Relaxed crystal structures

MgSbS2Cl (C2/m), relaxed in r2SCAN+rVV10:
{"group": "C2/m", "cell": {"a": 12.424, "b": 3.771, "c": 9.511, "beta": 89.71}, "sites": [["Mg", "2a", 0, 0, 0], ["Mg", "2c", 0, 0, 0.5], ["Sb", "4i", 0.2878, 0, 0.1959], ["S", "4i", 0.0756, 0, 0.7536], ["S", "4i", 0.3607, 0, 0.952], ["Cl", "4i", 0.3746, 0, 0.565]]}

BiMg2O2(PO4) (Cmcm), relaxed in r2SCAN+rVV10:
{"group": "Cmcm", "cell": {"a": 7.778, "b": 11.853, "c": 5.272}, "sites": [["Bi", "4c", 0, 0.0982, 0.25], ["Mg", "8g", 0.1951, 0.4044, 0.25], ["P", "4c", 0, 0.6974, 0.25], ["O", "8e", 0.171, 0, 0], ["O", "8f", 0, 0.3774, 0.5076], ["O", "8g", 0.1629, 0.7688, 0.25]]}

MgPdF6 (R-3), relaxed in r2SCAN+rVV10:
{"group": "R-3", "cell": {"a": 4.872, "c": 13.549}, "sites": [["Mg", "3a", 0, 0, 0], ["Pd", "3b", 0, 0, 0.5], ["F", "18f", 0.0086, 0.3539, 0.2489]]}

MgGeO3 (C2/c), relaxed in r2SCAN+rVV10:
{"group": "C2/c", "cell": {"a": 9.568, "b": 8.893, "c": 5.149, "beta": 100.64}, "sites": [["Mg", "4e", 0, 0.092, 0.25], ["Mg", "4e", 0, 0.7303, 0.25], ["Ge", "8f", 0.1994, 0.405, 0.2904], ["O", "8f", 0.116, 0.0903, 0.6303], ["O", "8f", 0.1175, 0.2557, 0.1177], ["O", "8f", 0.1381, 0.4297, 0.5992]]}

Sr2MgTeO6 (C2/m), relaxed in r2SCAN+rVV10:
{"group": "C2/m", "cell": {"a": 9.66, "b": 5.577, "c": 5.612, "beta": 125.44}, "sites": [["Sr", "4i", 0.25, 0, 0.7484], ["Mg", "2a", 0, 0, 0], ["Te", "2d", 0, 0.5, 0.5], ["O", "4i", 0.2589, 0, 0.2134], ["O", "8j", 0.0236, 0.258, 0.2834]]}

Ca2MgTeO6 (P21/c), relaxed in r2SCAN+rVV10:
{"group": "P2_1/n", "cell": {"a": 5.415, "b": 5.54, "c": 7.707, "beta": 89.84}, "sites": [["Ca", "4e", 0.9884, 0.5487, 0.2488], ["Mg", "2a", 0, 0, 0], ["Te", "2d", 0, 0, 0.5], ["O", "4e", 0.0884, 0.9722, 0.2595], ["O", "4e", 0.6926, 0.7838, 0.0483], ["O", "4e", 0.7858, 0.3036, 0.0438]]}

BiMg2O2(AsO4) (Cmcm), relaxed in r2SCAN+rVV10:
{"group": "Cmcm", "cell": {"a": 7.867, "b": 12.185, "c": 5.387}, "sites": [["Bi", "4c", 0, 0.0944, 0.25], ["Mg", "8g", 0.1949, 0.4089, 0.25], ["As", "4c", 0, 0.6978, 0.25], ["O", "8e", 0.1693, 0, 0], ["O", "8f", 0, 0.3834, 0.0054], ["O", "8g", 0.1771, 0.7725, 0.25]]}

La2MgGeO6 (R-3), relaxed in r2SCAN+rVV10:
{"group": "R-3", "cell": {"a": 5.503, "c": 13.291}, "sites": [["La", "6c", 0, 0, 0.2505], ["Mg", "3a", 0, 0, 0], ["Ge", "3b", 0, 0, 0.5], ["O", "18f", 0.0142, 0.4507, 0.2477]]}
